Relaxed structures from a DFT study of a C vacancy near the interface of SiO2 on the polar faces of 4H-SiC

They can include metastable forms and reference structures, such as a clean host or a free molecule. Learned potentials proposed many of the starting structures, and made any amorphous part.

A periodic cell (C90H8O63Si120, charge -2), relaxed in r2SCAN:
281
Lattice="11.0972 0 0 -0.4268 11.089 0 -0.8096 0.6209 25.9901" pbc="T T T"
C 4.106 4.658 0.454
C 4.927 1.603 0.649
C 7.968 1.005 0.749
C 1.058 5.384 0.67
C 6.253 6.801 0.673
C 8.257 9.016 0.702
C 10.853 0.109 0.772
C 1.912 2.37 0.75
C 10.057 3.052 0.783
C 7.061 3.851 0.787
C 9.213 6.038 0.824
Si 2.912 6.448 0.842
C 0.102 8.303 0.825
C 5.252 9.713 0.802
C 2.301 10.483 0.822
Si 3.637 2.956 1.208
Si 6.597 2.146 1.337
Si 0.681 3.645 1.344
Si 5.744 5.102 1.262
Si 7.885 7.293 1.343
Si 6.992 10.27 1.27
Si 1.473 0.64 1.384
Si 8.761 4.298 1.387
Si -0.193 6.576 1.416
Si 4.866 7.901 1.369
Si 1.854 8.67 1.404
Si 9.954 9.506 1.385
Si 4.016 10.984 1.368
Si 9.647 1.365 1.493
C 6.596 2.141 3.238
C 3.625 2.911 3.159
C 0.64 3.629 3.247
C 5.733 5.109 3.192
C 2.763 5.889 3.22
C 7.887 7.315 3.24
C 7.031 10.304 3.2
C 1.469 0.675 3.27
C 9.61 1.392 3.335
C 8.746 4.351 3.268
C -0.21 6.574 3.291
C 4.908 8.061 3.275
C 1.883 8.809 3.308
C 9.994 9.527 3.274
C 4.034 11.027 3.255
Si 3.189 1.189 3.842
Si 5.311 3.392 3.827
Si 2.362 4.18 3.794
Si 7.438 5.59 3.842
Si 4.436 6.336 3.837
Si 6.597 8.563 3.844
Si 6.168 0.421 3.856
Si 0.224 1.917 3.902
Si 8.301 2.631 3.881
Si 10.461 4.851 3.877
Si 1.516 7.063 3.879
Si 9.592 7.799 3.882
Si 3.607 9.288 3.867
Si 0.619 10.032 3.89
Si 8.724 10.754 3.894
C 5.316 3.381 5.749
C 2.346 4.122 5.747
C 6.17 0.415 5.763
C 3.186 1.174 5.765
C 0.202 1.907 5.795
C 8.297 2.632 5.775
C 10.447 4.852 5.775
C 7.447 5.595 5.753
C 4.47 6.341 5.766
C 1.483 7.08 5.792
C 9.588 7.809 5.781
C 6.603 8.567 5.759
C 3.609 9.3 5.78
C 0.613 10.042 5.799
C 8.722 10.761 5.787
Si 1.48 0.677 6.399
Si 9.582 1.401 6.379
Si 6.584 2.139 6.372
Si 3.611 2.896 6.379
Si 0.648 3.634 6.375
Si 8.732 4.363 6.366
Si 5.734 5.112 6.364
Si 2.766 5.845 6.377
Si -0.215 6.581 6.379
Si 7.87 7.327 6.364
Si 4.891 8.064 6.375
Si 1.902 8.801 6.394
Si 10.009 9.536 6.399
Si 7.017 10.278 6.397
Si 4.035 11.024 6.386
C 1.478 0.678 8.304
C 9.577 1.395 8.266
C 6.581 2.129 8.27
C 3.615 2.888 8.297
C 0.643 3.632 8.271
C 8.73 4.359 8.261
C 5.73 5.11 8.262
C 2.759 5.844 8.297
C -0.219 6.582 8.268
C 7.862 7.331 8.254
C 4.887 8.068 8.285
C 1.904 8.804 8.3
C 10.007 9.538 8.297
C 7.013 10.283 8.301
C 4.033 11.025 8.299
Si 6.993 3.859 8.845
Si 9.16 6.114 8.837
Si 7.873 0.921 8.917
Si 4.882 1.655 8.94
Si 1.91 2.407 8.926
Si 10.039 3.111 8.854
Si 4.033 4.612 8.921
Si 1.052 5.35 8.915
Si 6.162 6.832 8.894
Si 3.186 7.569 8.92
Si 0.195 8.303 8.907
Si 8.293 9.047 8.908
Si 5.306 9.787 8.926
Si 2.329 10.528 8.92
Si -0.665 11.27 8.909
C 10.046 3.098 10.725
C 6.981 3.849 10.705
C 9.155 6.119 10.694
C 7.874 0.925 10.839
C 1.904 2.413 10.844
C 4.034 4.612 10.841
C 1.047 5.346 10.836
C 6.161 6.831 10.802
C 3.187 7.571 10.838
C 0.187 8.298 10.807
C 8.29 9.046 10.813
C 5.304 9.787 10.841
C 2.322 10.529 10.819
C -0.672 11.277 10.812
C 4.877 1.653 10.882
Si 8.727 4.355 11.117
Si 1.467 0.679 11.418
Si 5.766 5.094 11.401
Si -0.263 6.563 11.407
Si 7.876 7.3 11.398
Si 1.89 8.803 11.427
Si 10.007 9.545 11.406
Si 7.015 10.282 11.447
Si 9.582 1.428 11.459
Si 6.601 2.165 11.461
Si 3.597 2.904 11.506
Si 0.599 3.624 11.463
Si 2.759 5.846 11.463
Si 4.894 8.062 11.47
Si 4.016 11.001 11.487
C 8.731 4.339 12.845
C 1.468 0.68 13.281
C 5.808 5.082 13.291
C -0.294 6.535 13.316
C 7.892 7.272 13.301
C 1.868 8.799 13.308
C 10.008 9.561 13.282
C 7.013 10.28 13.341
C 9.576 1.454 13.449
C 6.612 2.177 13.405
C 0.556 3.627 13.424
C 2.775 5.861 13.378
C 4.908 8.056 13.422
C 4.011 10.982 13.416
C 3.575 2.922 13.479
Si 7.628 5.44 13.817
Si 8.348 2.88 13.901
Si 10.188 4.795 13.869
Si 4.544 6.3 13.939
Si 1.411 7.075 13.909
Si 9.587 7.817 13.861
Si 0.608 10.048 13.899
Si 8.72 10.779 13.943
Si 6.161 0.425 13.977
Si 3.155 1.149 13.974
Si 0.217 1.877 14.005
Si 5.339 3.414 13.979
Si 6.649 8.527 13.97
Si 3.545 9.217 14.045
Si 2.238 4.196 14.052
C 8.713 4.409 15.17
H 1.248 7.152 15.356
O 9.523 7.948 15.496
O 0.659 10.216 15.549
O 6.05 0.412 15.596
O 2.948 1.03 15.609
O 5.494 3.626 15.616
O 4.776 6.167 15.575
O 6.966 8.564 15.608
O 8.718 10.52 15.579
O 0.419 1.665 15.671
O 1.978 4.477 15.672
O 3.308 8.942 15.666
Si 8.463 9.007 16.137
Si 1.521 0.55 16.234
H 8.693 4.451 16.257
Si 5.165 4.915 16.54
H 10.376 1.748 17.099
Si 2.372 5.127 17.11
O 2.411 6.744 17.109
Si 3.037 8.245 17.121
Si 6.199 0.739 17.156
O 7.428 1.772 17.32
O 3.856 4.572 17.426
O 4.861 1.459 17.73
O 6.251 5.278 17.675
O 8.707 8.946 17.705
O 4.488 8.184 17.814
O 1.214 11.511 17.834
O 6.036 10.401 17.895
O 9.989 1.523 17.957
O 2.039 9.101 18.064
O 1.466 4.567 18.325
Si 8.58 2.149 18.393
O 8.694 3.772 18.514
O 8.911 6.472 18.714
Si 5.527 9.064 18.667
Si 8.329 7.973 18.933
Si 1.438 10.324 18.946
O 6.717 8.035 19.032
Si 4.519 2.203 19.135
O 2.953 2.576 19.242
Si 5.855 5.026 19.271
O 5.45 3.472 19.413
Si 8.679 5.062 19.501
Si 1.853 3.681 19.648
O 0.001 10.021 19.603
H 4.809 5.924 19.745
O 8.126 1.457 19.78
O 4.818 9.547 20.022
O 0.494 2.978 20.181
O 7.202 5.207 20.151
O 2.463 10.65 20.179
O 4.929 1.145 20.27
O 8.95 8.618 20.252
O 9.784 4.846 20.646
Si 4.014 10.763 20.707
Si 10.032 9.692 20.779
O 2.44 4.607 20.858
Si 8.636 1.166 21.288
Si -0.525 3.586 21.309
O 9.231 10.997 21.288
O 0.947 6.596 21.618
O 9.495 2.472 21.727
O -0.298 8.963 21.979
O 7.318 0.913 22.197
Si 1.657 5.23 22.155
O 4.463 10.715 22.255
O 0.433 4.17 22.491
Si 0.104 7.551 22.636
O 9.872 6.737 23.125
Si 5.603 11.54 23.102
O 2.577 5.565 23.431
O 5.278 1.651 23.837
O 1.097 7.848 23.828
O 8.837 4.419 24.084
O 3.865 3.615 24.167
O 3.963 8.084 24.215
O 6.68 8.238 24.245
O 9.811 2.007 24.315
O 5.127 5.893 24.274
O 8.683 10.382 24.33
O 6.135 10.641 24.31
O 2.721 1.302 24.355
O 0.015 11.151 24.369
Si 9.563 5.861 24.455
Si 3.678 5.144 24.599
O 2.333 9.819 24.578
Si 4.046 2.146 24.76
Si 5.344 7.439 24.796
Si 2.389 8.188 24.764
Si 7.298 9.655 24.841
Si 9.653 11.596 24.904
Si 1.513 11.117 24.985
Si 8.838 3.096 25.057
O -0.114 5.676 25.237
O 7.497 2.096 25.337
O 8.516 6.726 25.349
H 1.022 2.99 25.643
H 6.28 4.472 25.682
H -0.663 8.874 25.721
H 4.392 10.334 25.701

A periodic cell (C90H8O63Si120, charge -2), relaxed in r2SCAN:
281
Lattice="11.0972 0 0 -0.4268 11.089 0 -0.8096 0.6209 25.9901" pbc="T T T"
C 4.009 4.704 0.53
C 4.938 1.691 0.651
C 8.315 9.053 0.72
C 2.388 10.557 0.669
C 10.877 0.111 0.762
C 7.967 1.082 0.764
C 1.883 2.374 0.776
C 9.992 3.053 0.797
C 7.006 3.945 0.798
C 0.892 5.245 0.773
C 9.148 6.101 0.827
C 6.078 6.943 0.766
C 0.286 8.246 0.755
C 5.375 9.903 0.816
Si 2.335 8.443 0.972
Si 3.609 2.946 1.238
Si 2.632 5.95 1.23
Si 1.524 0.605 1.348
Si 5.692 5.192 1.312
Si 7.075 10.358 1.291
Si 4.037 11.073 1.331
Si 6.593 2.215 1.357
Si 0.589 3.551 1.393
Si 8.724 4.345 1.395
Si -0.228 6.602 1.431
Si 7.817 7.362 1.365
Si 4.772 8.233 1.427
Si 10.088 9.465 1.355
Si 9.653 1.363 1.495
C 1.496 0.65 3.25
C 3.626 2.906 3.178
C 5.725 5.13 3.22
C 2.751 5.827 3.204
C 1.956 8.769 3.243
C 7.062 10.323 3.218
C 4.048 11.041 3.239
C 9.619 1.388 3.337
C 6.6 2.166 3.251
C 0.626 3.6 3.28
C 8.74 4.365 3.275
C -0.209 6.573 3.299
C 7.888 7.333 3.256
C 4.915 8.099 3.311
C 10.038 9.514 3.253
Si 3.201 1.174 3.844
Si 5.311 3.401 3.847
Si 2.349 4.127 3.838
Si 4.445 6.363 3.844
Si 0.685 9.98 3.833
Si 6.178 0.433 3.855
Si 0.236 1.878 3.909
Si 8.31 2.636 3.886
Si 10.458 4.849 3.889
Si 7.441 5.608 3.857
Si 1.52 7.093 3.855
Si 9.605 7.806 3.883
Si 6.61 8.583 3.863
Si 3.598 9.304 3.87
Si 8.762 10.744 3.891
C 6.182 0.422 5.766
C 3.197 1.174 5.768
C 0.215 1.893 5.8
C 8.309 2.634 5.78
C 5.32 3.386 5.761
C 2.349 4.117 5.764
C 10.452 4.849 5.783
C 7.45 5.601 5.763
C 4.462 6.349 5.762
C 1.498 7.068 5.779
C 9.598 7.809 5.783
C 6.614 8.574 5.773
C 3.623 9.315 5.792
C 0.637 10.028 5.774
C 8.743 10.756 5.787
Si 1.494 0.66 6.394
Si 9.594 1.395 6.382
Si 6.595 2.141 6.377
Si 3.619 2.891 6.391
Si 0.648 3.624 6.383
Si 8.737 4.364 6.374
Si 5.735 5.118 6.369
Si 2.766 5.844 6.389
Si -0.203 6.579 6.377
Si 7.881 7.334 6.372
Si 4.896 8.078 6.378
Si 1.919 8.799 6.383
Si 10.033 9.534 6.392
Si 7.033 10.284 6.399
Si 4.048 11.028 6.394
C 1.488 0.672 8.303
C 9.586 1.395 8.269
C 6.59 2.132 8.275
C 3.623 2.888 8.305
C 0.649 3.629 8.276
C 8.737 4.36 8.266
C 5.735 5.115 8.265
C 2.767 5.843 8.303
C -0.209 6.583 8.268
C 7.872 7.334 8.26
C 4.896 8.069 8.289
C 1.914 8.8 8.297
C 10.021 9.538 8.294
C 7.025 10.287 8.304
C 4.044 11.028 8.306
Si 6.999 3.862 8.848
Si 9.17 6.117 8.84
Si 7.883 0.923 8.921
Si 4.891 1.656 8.947
Si 1.917 2.402 8.929
Si 10.045 3.109 8.859
Si 4.04 4.612 8.927
Si 1.059 5.349 8.918
Si 6.171 6.836 8.899
Si 3.195 7.57 8.924
Si 0.206 8.304 8.908
Si 8.306 9.05 8.909
Si 5.317 9.789 8.929
Si 2.339 10.525 8.921
Si -0.654 11.268 8.911
C 10.053 3.099 10.729
C 6.988 3.852 10.709
C 9.165 6.121 10.697
C 7.883 0.927 10.843
C 1.911 2.412 10.847
C 4.042 4.613 10.846
C 1.054 5.346 10.839
C 6.17 6.833 10.807
C 3.195 7.571 10.841
C 0.196 8.298 10.809
C 8.3 9.049 10.815
C 5.314 9.788 10.844
C 2.33 10.528 10.82
C -0.664 11.278 10.815
C 4.885 1.655 10.888
Si 8.735 4.357 11.12
Si 1.476 0.678 11.421
Si 5.774 5.096 11.406
Si -0.255 6.565 11.411
Si 7.885 7.303 11.402
Si 1.899 8.803 11.43
Si 10.017 9.546 11.409
Si 9.591 1.429 11.463
Si 6.609 2.167 11.465
Si 3.604 2.904 11.511
Si 0.607 3.624 11.467
Si 2.767 5.847 11.467
Si 4.903 8.064 11.475
Si 7.024 10.283 11.451
Si 4.024 11.001 11.489
C 8.738 4.341 12.848
C 1.476 0.68 13.285
C 5.815 5.083 13.295
C -0.286 6.537 13.32
C 7.9 7.274 13.306
C 1.876 8.8 13.311
C 10.016 9.562 13.286
C 7.02 10.283 13.346
C 6.62 2.179 13.409
C 0.564 3.628 13.428
C 2.782 5.862 13.382
C 4.916 8.058 13.427
C 4.017 10.983 13.417
C 9.585 1.456 13.452
C 3.582 2.923 13.483
Si 7.636 5.442 13.82
Si 8.356 2.882 13.904
Si 10.196 4.796 13.872
Si 4.551 6.302 13.942
Si 1.419 7.077 13.913
Si 9.595 7.819 13.866
Si 0.617 10.049 13.903
Si 8.728 10.782 13.946
Si 6.166 0.428 13.979
Si 3.163 1.149 13.978
Si 0.225 1.877 14.009
Si 5.346 3.415 13.982
Si 6.658 8.53 13.976
Si 3.552 9.22 14.047
Si 2.245 4.197 14.058
C 8.721 4.411 15.173
H 1.256 7.154 15.36
O 9.533 7.953 15.501
O 6.039 0.419 15.597
O 2.957 1.029 15.613
O 5.499 3.624 15.62
O 4.78 6.166 15.577
O 6.977 8.568 15.614
O 0.667 10.217 15.554
O 8.728 10.525 15.582
O 0.429 1.665 15.676
O 1.983 4.48 15.678
O 3.31 8.947 15.668
Si 8.475 9.013 16.143
Si 1.531 0.55 16.241
H 8.701 4.453 16.259
Si 5.169 4.914 16.542
H 10.382 1.752 17.094
Si 2.379 5.131 17.117
O 2.419 6.748 17.113
Si 3.052 8.246 17.123
Si 6.2 0.744 17.156
O 7.428 1.781 17.305
O 3.862 4.572 17.43
O 6.255 5.277 17.677
O 8.724 8.96 17.711
O 4.866 1.457 17.752
O 4.515 8.174 17.791
O 1.225 11.51 17.841
O 6.053 10.405 17.884
O 9.989 1.529 17.95
O 2.064 9.105 18.077
O 1.476 4.578 18.338
Si 8.579 2.154 18.381
O 8.695 3.777 18.503
Si 5.542 9.064 18.649
O 8.914 6.477 18.693
Si 8.35 7.981 18.936
O 6.738 8.051 19.038
Si 1.452 10.325 18.958
Si 4.524 2.205 19.156
O 2.961 2.593 19.267
Si 5.859 5.028 19.273
O 5.459 3.474 19.426
Si 8.68 5.071 19.483
O 0.014 10.027 19.616
Si 1.853 3.693 19.664
H 4.81 5.926 19.746
O 8.117 1.459 19.764
O 4.805 9.543 19.985
O 7.209 5.218 20.145
O 0.492 2.984 20.181
O 2.471 10.653 20.194
O 4.925 1.148 20.296
O 8.989 8.598 20.262
O 9.785 4.862 20.627
Si 4.028 10.752 20.708
Si 10.043 9.7 20.793
O 2.412 4.623 20.887
Si 8.622 1.174 21.275
Si -0.543 3.593 21.293
O 9.206 10.995 21.275
O 9.482 2.479 21.708
O 0.973 6.64 21.686
O -0.28 9.007 22.012
O 7.305 0.962 22.191
Si 1.613 5.231 22.183
O 4.543 10.657 22.233
O 0.382 4.184 22.491
Si 0.159 7.622 22.703
Si 5.598 11.562 23.096
O 9.936 6.793 23.193
O 2.479 5.48 23.509
O 5.164 1.623 23.788
O 1.174 7.953 23.88
O 2.31 10.302 24.02
O 8.802 4.49 24.115
O 2.596 1.761 24.342
O 9.684 2.049 24.317
O 4.204 3.814 24.275
O 4.963 6.156 24.308
O 6.575 8.332 24.328
O 8.704 10.397 24.328
O 6.183 10.749 24.337
O -0.014 11.371 24.287
Si 9.562 5.91 24.497
O 3.801 8.349 24.457
Si 3.632 5.257 24.647
Si 2.249 8.825 24.744
Si 4.072 2.304 24.76
Si 1.509 11.441 24.834
Si 5.194 7.648 24.906
Si 7.306 9.717 24.871
Si 9.625 11.657 24.893
Si 8.756 3.153 25.067
O 7.385 2.202 25.345
O -0.12 5.713 25.3
O 8.501 6.792 25.358
H 0.998 3.024 25.671
H 6.224 4.551 25.693
H -0.674 8.787 25.658
H 4.498 10.465 25.718

A periodic cell (C90H8O63Si120, charge -1, net moment 1 μB), relaxed in r2SCAN:
281
Lattice="11.0972 0 0 -0.4268 11.089 0 -0.8096 0.6209 25.9901" pbc="T T T"
C 4.053 4.66 0.532
C 4.946 1.665 0.641
C 8.289 9.045 0.717
C 2.35 10.616 0.677
C 10.858 0.125 0.757
C 7.955 1.061 0.758
C 1.884 2.401 0.765
C 10.004 3.061 0.793
C 7.028 3.923 0.793
C 0.945 5.3 0.754
C 9.173 6.098 0.823
C 6.127 6.893 0.779
C 0.227 8.28 0.756
C 5.312 9.825 0.815
Si 2.111 8.708 1.017
Si 3.623 2.923 1.24
Si 2.752 5.9 1.243
Si 5.726 5.154 1.322
Si 7.035 10.331 1.289
Si 4.037 11.064 1.337
Si 1.485 0.659 1.354
Si 6.597 2.201 1.357
Si 0.602 3.585 1.387
Si 8.737 4.343 1.394
Si -0.216 6.609 1.433
Si 7.84 7.346 1.375
Si 4.8 8.103 1.442
Si 10.032 9.494 1.361
Si 9.638 1.371 1.494
C 1.958 8.78 3.148
C 1.487 0.664 3.244
C 6.601 2.161 3.248
C 3.629 2.901 3.173
C 5.734 5.118 3.224
C 2.762 5.825 3.191
C 10.025 9.521 3.249
C 7.049 10.317 3.21
C 4.045 11.04 3.233
C 9.613 1.391 3.332
C 0.627 3.609 3.27
C 8.745 4.366 3.271
C -0.206 6.578 3.292
C 7.891 7.33 3.258
C 4.911 8.08 3.31
Si 3.198 1.176 3.846
Si 2.349 4.121 3.839
Si 1.523 7.09 3.834
Si 0.67 9.997 3.819
Si 6.178 0.432 3.859
Si 0.226 1.888 3.911
Si 8.309 2.638 3.889
Si 5.316 3.392 3.854
Si 10.46 4.851 3.891
Si 7.447 5.603 3.865
Si 4.457 6.346 3.859
Si 9.603 7.809 3.887
Si 6.612 8.579 3.866
Si 3.608 9.305 3.857
Si 8.749 10.751 3.892
C 6.181 0.419 5.761
C 3.196 1.174 5.761
C 0.213 1.895 5.794
C 8.309 2.634 5.777
C 5.322 3.383 5.76
C 2.351 4.118 5.756
C 10.455 4.851 5.778
C 7.453 5.599 5.762
C 4.466 6.343 5.762
C 1.505 7.078 5.751
C 9.599 7.81 5.777
C 6.612 8.572 5.767
C 3.616 9.31 5.77
C 0.643 10.024 5.751
C 8.741 10.757 5.781
Si 1.495 0.661 6.39
Si 9.593 1.396 6.385
Si 6.596 2.139 6.381
Si 3.621 2.89 6.394
Si 0.649 3.626 6.385
Si 8.74 4.364 6.378
Si 5.74 5.113 6.375
Si 2.769 5.845 6.388
Si -0.2 6.582 6.372
Si 7.882 7.332 6.374
Si 4.896 8.074 6.377
Si 1.92 8.8 6.386
Si 10.033 9.534 6.388
Si 7.032 10.283 6.402
Si 4.046 11.027 6.391
C 1.489 0.67 8.293
C 9.588 1.394 8.265
C 6.592 2.13 8.272
C 3.623 2.886 8.299
C 0.651 3.629 8.27
C 8.741 4.36 8.262
C 5.737 5.114 8.263
C 2.766 5.844 8.294
C -0.203 6.584 8.257
C 7.875 7.334 8.255
C 4.896 8.069 8.28
C 1.916 8.8 8.288
C 10.025 9.539 8.285
C 7.026 10.286 8.3
C 4.045 11.025 8.297
Si 9.173 6.116 8.838
Si 7.885 0.922 8.924
Si 4.893 1.654 8.947
Si 1.918 2.401 8.928
Si 10.047 3.109 8.86
Si 7.002 3.861 8.85
Si 4.041 4.611 8.927
Si 1.061 5.348 8.918
Si 6.173 6.835 8.899
Si 3.196 7.569 8.923
Si 0.208 8.304 8.906
Si 8.309 9.05 8.908
Si 5.319 9.788 8.929
Si 2.34 10.525 8.919
Si -0.653 11.268 8.91
C 10.056 3.098 10.726
C 6.991 3.851 10.706
C 9.169 6.121 10.691
C 7.885 0.926 10.84
C 1.913 2.411 10.841
C 4.044 4.612 10.84
C 1.057 5.345 10.834
C 6.172 6.833 10.802
C 3.198 7.57 10.836
C 0.199 8.298 10.803
C 8.303 9.049 10.81
C 5.316 9.787 10.839
C 2.333 10.527 10.814
C -0.661 11.277 10.809
C 4.887 1.653 10.882
Si 8.738 4.357 11.119
Si 1.478 0.677 11.42
Si 5.777 5.095 11.405
Si -0.252 6.564 11.411
Si 7.888 7.302 11.401
Si 1.901 8.802 11.429
Si 10.02 9.546 11.408
Si 9.594 1.428 11.463
Si 6.612 2.166 11.465
Si 3.606 2.903 11.51
Si 0.61 3.623 11.467
Si 2.769 5.846 11.468
Si 4.906 8.063 11.475
Si 7.026 10.283 11.451
Si 4.027 11 11.488
C 8.742 4.341 12.845
C 1.48 0.679 13.281
C 5.818 5.082 13.291
C -0.282 6.537 13.317
C 7.904 7.274 13.302
C 1.879 8.799 13.307
C 10.019 9.562 13.282
C 7.023 10.282 13.344
C 9.588 1.455 13.448
C 6.623 2.177 13.405
C 0.568 3.628 13.426
C 2.785 5.861 13.379
C 4.92 8.056 13.423
C 4.02 10.981 13.412
C 3.585 2.922 13.478
Si 7.639 5.441 13.818
Si 8.359 2.881 13.902
Si 10.199 4.795 13.871
Si 4.555 6.3 13.942
Si 1.423 7.076 13.913
Si 9.599 7.819 13.865
Si 0.62 10.048 13.902
Si 8.731 10.781 13.945
Si 6.168 0.427 13.979
Si 3.166 1.148 13.976
Si 0.229 1.876 14.009
Si 5.349 3.413 13.98
Si 6.662 8.529 13.977
Si 3.556 9.218 14.046
Si 2.248 4.196 14.059
C 8.723 4.411 15.17
H 1.26 7.153 15.359
O 9.537 7.953 15.499
O 6.036 0.421 15.595
O 2.962 1.029 15.61
O 5.504 3.622 15.616
O 4.784 6.162 15.575
O 6.984 8.568 15.613
O 0.672 10.216 15.552
O 8.732 10.526 15.58
O 0.434 1.664 15.673
O 1.988 4.478 15.678
O 3.317 8.942 15.665
Si 8.481 9.014 16.144
Si 1.536 0.549 16.239
H 8.703 4.452 16.256
Si 5.175 4.91 16.541
H 10.389 1.749 17.098
Si 2.386 5.127 17.118
O 2.427 6.744 17.113
Si 3.062 8.242 17.122
Si 6.203 0.742 17.155
O 7.431 1.781 17.299
O 3.868 4.565 17.43
O 6.261 5.274 17.674
O 8.737 8.964 17.712
O 4.871 1.449 17.765
O 4.526 8.171 17.789
O 1.231 11.509 17.84
O 6.064 10.402 17.878
O 9.993 1.524 17.952
O 2.075 9.103 18.075
O 1.487 4.576 18.344
Si 8.582 2.151 18.375
O 8.7 3.773 18.503
Si 5.556 9.061 18.643
O 8.925 6.477 18.684
Si 8.365 7.981 18.935
O 6.754 8.053 19.04
Si 1.464 10.323 18.954
Si 4.537 2.203 19.167
O 2.976 2.597 19.29
Si 5.867 5.027 19.27
O 5.475 3.471 19.431
Si 8.686 5.073 19.474
O 0.031 10.023 19.625
Si 1.861 3.694 19.672
H 4.816 5.921 19.745
O 8.117 1.452 19.758
O 4.822 9.541 19.982
O 7.217 5.224 20.142
O 0.502 2.981 20.191
O 2.483 10.651 20.191
O 4.938 1.148 20.312
O 9.013 8.587 20.266
O 9.793 4.866 20.62
Si 4.039 10.746 20.7
Si 10.056 9.698 20.795
O 2.404 4.633 20.902
Si 8.628 1.169 21.264
Si -0.546 3.593 21.286
O 9.215 10.992 21.278
O 9.479 2.478 21.704
O 1 6.669 21.739
O -0.268 9.022 22.035
O 7.315 0.945 22.191
Si 1.603 5.23 22.196
O 4.543 10.635 22.235
O 0.363 4.194 22.497
Si 0.15 7.636 22.73
Si 5.598 11.556 23.078
O 9.921 6.799 23.19
O 2.454 5.453 23.543
O 5.155 1.619 23.76
O 1.103 7.958 23.976
O 8.79 4.502 24.125
O 2.303 10.302 24.064
O 2.592 1.78 24.34
O 9.677 2.059 24.309
O 4.24 3.814 24.279
O 4.935 6.18 24.277
O 6.514 8.354 24.326
O 8.687 10.396 24.336
O -0.03 11.375 24.289
O 6.166 10.773 24.354
Si 9.555 5.919 24.491
Si 3.638 5.246 24.639
Si 4.085 2.301 24.744
O 3.701 8.312 24.659
Si 2.159 8.851 24.827
Si 1.492 11.473 24.817
Si 5.166 7.641 24.934
Si 7.277 9.724 24.867
Si 9.602 11.665 24.883
Si 8.75 3.159 25.064
O 7.384 2.197 25.346
O -0.124 5.72 25.301
O 8.503 6.816 25.354
H 0.998 3.048 25.66
H 6.234 4.537 25.688
H -0.725 8.811 25.662
H 4.453 10.412 25.715
